Trigonal CaInSbSe from first principles

This crystal was modelled from CdInSbSe (R3m; itself a constructed crystal) by replacing Cd by Ca.

Structure relaxed by PBEsol in the program VASP. Also run on that structure: the hybrid HSE06 (VASP). Relaxed separately: the machine-learned potential SevenNet-l3i5 and rMS-RPBEl (VASP).

Computing times, on virtual CPUs of a shared Intel Xeon server
Method | k-points | One run
PBEsol (VASP) | 9×9×9 | 80 s on 1 CPU
rMS-RPBEl (VASP) | 9×9×9 | 6.1 min on 2 CPUs
HSE06 (VASP) | 8×8×8 | 8.8 min on 16 CPUs
HSEsol (VASP) | 5×5×5 | 5.3 min on 12 CPUs
SevenNet-l3i5 | n/a | under 1 s on 1 CPU
One run is the wall time to compute the 4-atom cell from scratch, at fixed geometry with those k-points, plus any analysis of its bands, orbitals and charges, which differs between methods. HSE06 (VASP) takes its exact exchange from every second k-point along each axis.

Spin-orbit coupling is left out of the properties listed below, though the crystal holds Sb. rMS-RPBEl is a regularised meta-GGA “made simple”, meant for molecules on metals. rMS-RPBEl typically makes a semiconductor's gap 0.8 eV too narrow.

{"space_group": "R3m (No. 160, hexagonal axes)", "abc_angstrom": [4.627, 4.627, 22.757], "angles": [90, 90, 120], "sites": [["Se", "3a", 0, 0, 0.6206], ["Ca", "3a", 0, 0, 0.9906], ["In", "3a", 0, 0, 0.5021], ["Sb", "3a", 0, 0, 0.1282]]}

Ca has 1 Sb at 3.13 and 3 Se at 2.80 Å; In has 3 Sb at 2.83 and 1 Se at 2.70 Å.

At 0 K, PBEsol finds no imaginary vibration at the zone centre.

Band gap (eV): PBEsol gives 0.54, HSE06 gives 1.24, rMS-RPBEl gives 0.53
Formation energy (eV/atom): PBEsol gives −0.806, SevenNet-l3i5 gives −0.861, rMS-RPBEl gives −0.852
Volume per atom (Å³): PBEsol gives 35.16, SevenNet-l3i5 gives 36.14, rMS-RPBEl gives 37.24
Bulk modulus (GPa): PBEsol gives 37, SevenNet-l3i5 gives 30
Harmonic-mean electron mass (m_e): PBEsol gives 0.057, rMS-RPBEl gives 0.055
Harmonic-mean hole mass (m_e): rMS-RPBEl gives 0.16
Shear modulus (GPa): PBEsol gives 6, SevenNet-l3i5 gives 4
Highest TO phonon at Γ (cm⁻¹): PBEsol gives 218, SevenNet-l3i5 gives 190

In PBEsol the gap is nearly direct; the valence edge is mainly Sb p and In p; the conduction edge is mainly In s and Sb s.